Relaxed surfaces of NaVS2 (I-42d)

Miller indices refer to the conventional cell with roughly a = 6.2 Å, c = 9.9 Å. A slab's termination, or an adsorbate's site, needn't be the most stable one. Unless it was free, the lattice is the bulk crystal's, which may come from another functional.

A (101) slab (6 Na, 12 S and 6 V atoms, net moment 12 μB), relaxed in r2SCAN with the first 8 atoms held:
24
Lattice="6.32 0 0 -3.16 5.6776 0 0 0 29.5801" pbc="T T F"
Na 3.16 2.16 12.661
S 1.176 0.301 13.317
Na 0 4.119 13.973
S 4.74 2.036 14.965
V 0 0.401 15.286
S 1.984 4.22 15.942
V 3.16 2.361 16.599
S 1.58 0.726 16.919
S 0.847 3.81 7.912
Na 5.638 0.526 8.102
Na 2.705 2.523 9.366
S -1.672 5.641 9.711
V -0.088 3.977 9.896
S 5.087 2.046 10.57
V -0.055 0.21 11.38
S 1.547 4.176 11.549
Na 0.114 4.504 18.076
S 4.486 2.406 18.458
Na 0.15 0.826 19.469
S 1.955 4.14 20.216
V 3.501 2.491 20.516
S 2.325 0.626 21.058
V 0.212 4.424 21.634
S -1.098 2.646 21.964

A (213) slab (24 Na, 48 S and 24 V atoms, net moment 46 μB), relaxed in r2SCAN with the first 34 atoms held:
96
Lattice="12.9955 0 0 3.0736 13.7937 0 0 0 27.4325" pbc="T T F"
Na 3.424 3.581 11.614
Na 9.922 3.581 11.614
Na 6.673 5.752 12.14
Na 13.171 5.752 12.14
S 5.621 8.344 12.146
S 12.118 8.344 12.146
S 2.372 9.96 12.537
S 8.869 9.96 12.537
V 3.424 7.924 12.665
V 9.922 7.924 12.665
S 6.013 12.23 12.659
S 12.511 12.23 12.659
V 6.673 10.096 13.191
V 13.171 10.096 13.191
S 6.189 1.163 13.319
S 12.686 1.163 13.319
Na 3.424 12.268 13.716
Na 9.922 12.268 13.716
Na 3.599 0.646 14.242
Na 10.097 0.646 14.242
S 2.547 3.237 14.248
S 9.045 3.237 14.248
S 5.796 4.854 14.639
S 12.294 4.854 14.639
V 6.848 2.818 14.767
V 13.346 2.818 14.767
S 2.94 7.123 14.761
S 9.438 7.123 14.761
V 3.599 4.989 15.293
V 10.097 4.989 15.293
S 6.189 9.85 15.421
S 12.686 9.85 15.421
Na 6.848 7.161 15.818
Na 13.346 7.161 15.818
S 2.697 5.02 7.763
S 9.42 4.906 7.912
Na 4.44 13.483 8.273
S 9.473 8.543 8.409
S 5.957 6.24 8.541
Na 10.75 2.499 8.645
Na 4.485 2.932 8.557
S 3.43 8.735 8.593
Na 6.601 8.893 8.843
V 3.775 6.651 8.955
V 10.276 6.693 9.027
S 12.503 6.667 9.04
S 6.178 11.619 8.984
S 12.622 11.562 9.058
V 7.724 5.138 9.425
V 1.179 5.177 9.441
Na 13.783 9.093 9.657
Na 10.105 10.876 9.957
S 8.964 13.48 10.103
S 15.443 13.454 10.12
S 2.607 1.289 10.305
S 12.77 3.52 10.354
S 9.137 1.223 10.492
S 6.357 3.526 10.485
Na 4.065 10.778 10.506
V 13.221 12.943 10.577
V 6.778 13.021 10.585
S 2.741 6.196 11.042
V 0.412 1.43 11.14
S 9.233 6.205 11.077
V 6.932 1.383 11.158
Na 9.462 9.805 15.49
S 8.703 12.346 16.203
S 15.004 12.419 16.242
S 5.261 13.636 16.416
S 8.732 0.228 16.645
V 12.795 11.952 16.63
S 5.724 2.272 16.686
V 6.545 11.809 16.661
S 12.42 2.31 16.796
V 3.398 7.35 17.143
V 9.961 7.129 17.23
V 0.132 0.241 17.289
V 6.558 0.321 17.377
S 9.141 5.039 17.401
S 3.054 5.096 17.521
V 6.662 9.417 17.694
V 12.873 9.249 17.767
Na 6.058 4.714 17.898
Na 13.258 4.616 17.983
S 5.451 7.573 18.121
S 8.787 8.87 18.085
S 12.033 7.135 18.165
S 2.066 8.798 18.164
Na 3.318 11.142 18.669
S 12.361 11.237 18.771
S 6.264 11.274 18.859
Na 10.272 0.185 19.051
Na 3.238 0.298 19.104
Na 9.45 11.317 19.128
S 0.123 0.01 19.456
S 6.146 0.188 19.501
